Relaxed structures from a DFT study of one impact of a neutral 5 eV Cl atom on bare Si(100), with buckled dimers (p(2×2)); incident along the normal, on a line that passes 1.79 Å from Si at the top and 0.84 Å from Si 1.4 Å below the top

They can include metastable forms, forms that only their symmetry keeps from distorting, and reference structures, such as a clean host or a free molecule. Many lattices were held, and may come from another functional. Learned potentials proposed many of the starting structures, and made any amorphous part.

A slab after an impact (1 Cl, 32 H and 144 Si atoms, net moment 1 μB), relaxed in r2SCAN with the first 64 atoms held:
177
Lattice="10.8715 10.8715 0 -10.8715 10.8715 0 0 0 25.9" pbc="T T F"
H -1.903 3.509 2
H 3.515 3.532 2.007
H -0.791 4.62 2
H 4.622 4.638 2.007
H -4.622 6.233 2.007
H 0.791 6.251 2
H -3.515 7.339 2.007
H 1.903 7.362 2
H -7.338 8.945 2
H 3.533 8.945 2
H -1.92 8.968 2.007
H 8.951 8.968 2.007
H -6.227 10.056 2
H -0.814 10.074 2.007
H 4.644 10.056 2
H 10.057 10.074 2.007
H -10.057 11.669 2.007
H -4.644 11.687 2
H 0.814 11.669 2.007
H 6.227 11.687 2
H -8.951 12.775 2.007
H -3.533 12.798 2
H 1.92 12.775 2.007
H 7.338 12.798 2
H -1.903 14.381 2
H 3.515 14.404 2.007
H -0.791 15.492 2
H 4.621 15.51 2.007
H -4.622 17.105 2.007
H 0.791 17.123 2
H -3.515 18.211 2.007
H 1.903 18.234 2
Si 0 0 2.928
Si -2.718 2.718 2.928
Si 2.718 2.718 2.928
Si -5.436 5.436 2.928
Si 0 5.436 2.928
Si 5.436 5.436 2.928
Si -8.154 8.154 2.928
Si -2.718 8.154 2.928
Si 2.718 8.154 2.928
Si 8.154 8.154 2.928
Si -5.436 10.872 2.928
Si 0 10.872 2.928
Si 5.436 10.872 2.928
Si -2.718 13.589 2.928
Si 2.718 13.589 2.928
Si 0 16.307 2.928
Si -1.359 1.359 4.287
Si -4.077 4.077 4.287
Si 1.359 4.077 4.287
Si -6.795 6.795 4.287
Si -1.359 6.795 4.287
Si 4.077 6.795 4.287
Si -9.513 9.513 4.287
Si -4.077 9.513 4.287
Si 1.359 9.513 4.287
Si 6.795 9.513 4.287
Si -6.795 12.231 4.287
Si -1.359 12.231 4.287
Si 4.077 12.231 4.287
Si -4.077 14.948 4.287
Si 1.359 14.948 4.287
Si -1.359 17.666 4.287
Si -2.721 5.439 5.625
Si 0.007 8.147 5.625
Si -8.154 10.873 5.624
Si 2.717 10.873 5.622
Si -5.431 13.583 5.627
Si 5.432 13.593 5.623
Si -2.72 16.312 5.623
Si -0.003 19.026 5.622
Si -0.001 2.72 5.659
Si 2.724 5.43 5.66
Si -5.438 8.158 5.658
Si 5.435 8.155 5.656
Si -2.713 10.868 5.659
Si 8.152 10.872 5.657
Si -0.002 13.592 5.655
Si 2.714 16.31 5.656
Si -1.377 4.101 6.995
Si -4.06 6.779 6.995
Si 1.347 6.807 6.999
Si -6.813 9.537 6.998
Si -1.329 9.49 6.992
Si 4.058 9.533 6.99
Si -9.492 12.213 6.995
Si -4.088 12.244 7
Si 1.376 12.211 6.988
Si 6.771 12.253 6.99
Si -6.772 14.921 7.002
Si 4.09 14.934 6.993
Si -1.378 14.971 6.99
Si -4.056 17.655 6.995
Si 1.336 17.689 6.992
Si -1.343 20.366 6.992
Si -2.746 2.744 8.34
Si -5.409 5.407 8.349
Si -2.685 8.128 8.342
Si -8.184 8.183 8.342
Si 2.701 8.178 8.346
Si -10.833 10.831 8.342
Si 0.05 10.83 8.346
Si 5.391 10.917 8.345
Si -2.729 13.612 8.35
Si 2.732 13.568 8.342
Si -5.388 16.268 8.344
Si -0.047 16.352 8.343
Si -0.03 5.466 8.358
Si -5.463 10.902 8.358
Si -8.128 13.556 8.359
Si -2.696 19.009 8.355
Si 1.348 4.067 9.623
Si -6.799 6.797 9.607
Si 4.095 6.784 9.595
Si -4.067 9.51 9.61
Si 6.783 9.54 9.604
Si -1.335 12.215 9.602
Si 9.518 12.22 9.588
Si 1.337 14.958 9.594
Si -1.356 6.812 9.801
Si 1.384 9.509 9.807
Si -6.794 12.234 9.814
Si 4.054 12.243 9.796
Si -4.051 14.946 9.799
Si 6.793 14.94 9.79
Si -1.37 17.681 9.809
Si 1.36 20.372 9.801
Si -0.013 2.7 10.938
Si 2.741 5.416 10.918
Si -5.446 8.168 10.935
Si 5.433 8.159 10.922
Si -2.689 10.85 10.919
Si 8.139 10.906 10.916
Si 0 13.591 10.934
Si 2.671 16.343 10.911
Si -2.715 5.43 11.173
Si -0.003 8.182 11.203
Si -8.145 10.849 11.2
Si 2.722 10.88 11.22
Si -5.434 13.618 11.192
Si 5.445 13.567 11.185
Si -2.716 16.315 11.212
Si 0.021 19.001 11.208
Si 1.275 1.388 12.43
Si -1.305 3.994 12.415
Si 4.079 4.238 12.447
Si 1.421 6.718 12.4
Si 6.652 6.814 12.45
Si -4.122 6.865 12.421
Si 9.476 9.606 12.404
Si 6.828 12.103 12.448
Si -4.009 12.16 12.39
Si 3.988 14.993 12.393
Si -6.765 9.384 12.45
Si 4.242 9.531 12.463
Si -1.367 9.666 12.46
Si 1.211 12.231 12.472
Si -1.203 14.971 12.462
Si 1.432 17.566 12.475
Si 3.48 7.467 13.181
Si 7.414 8.884 13.17
Si -1.951 12.903 13.168
Si 1.913 14.319 13.168
Si 4.657 17.071 13.157
Si 2.203 3.264 13.43
Si 0.562 4.864 13.506
Si -3.245 8.733 13.468
Si -4.897 10.319 13.49
Si 10.321 11.405 13.611
Si 8.612 13.089 13.612
Si 3.097 18.607 13.793
Si 5.013 5.885 13.871
Si 5.884 10.466 13.883
Si -0.436 11.31 13.885
Si 0.424 15.93 13.877
Cl -2.778 2.779 15.551
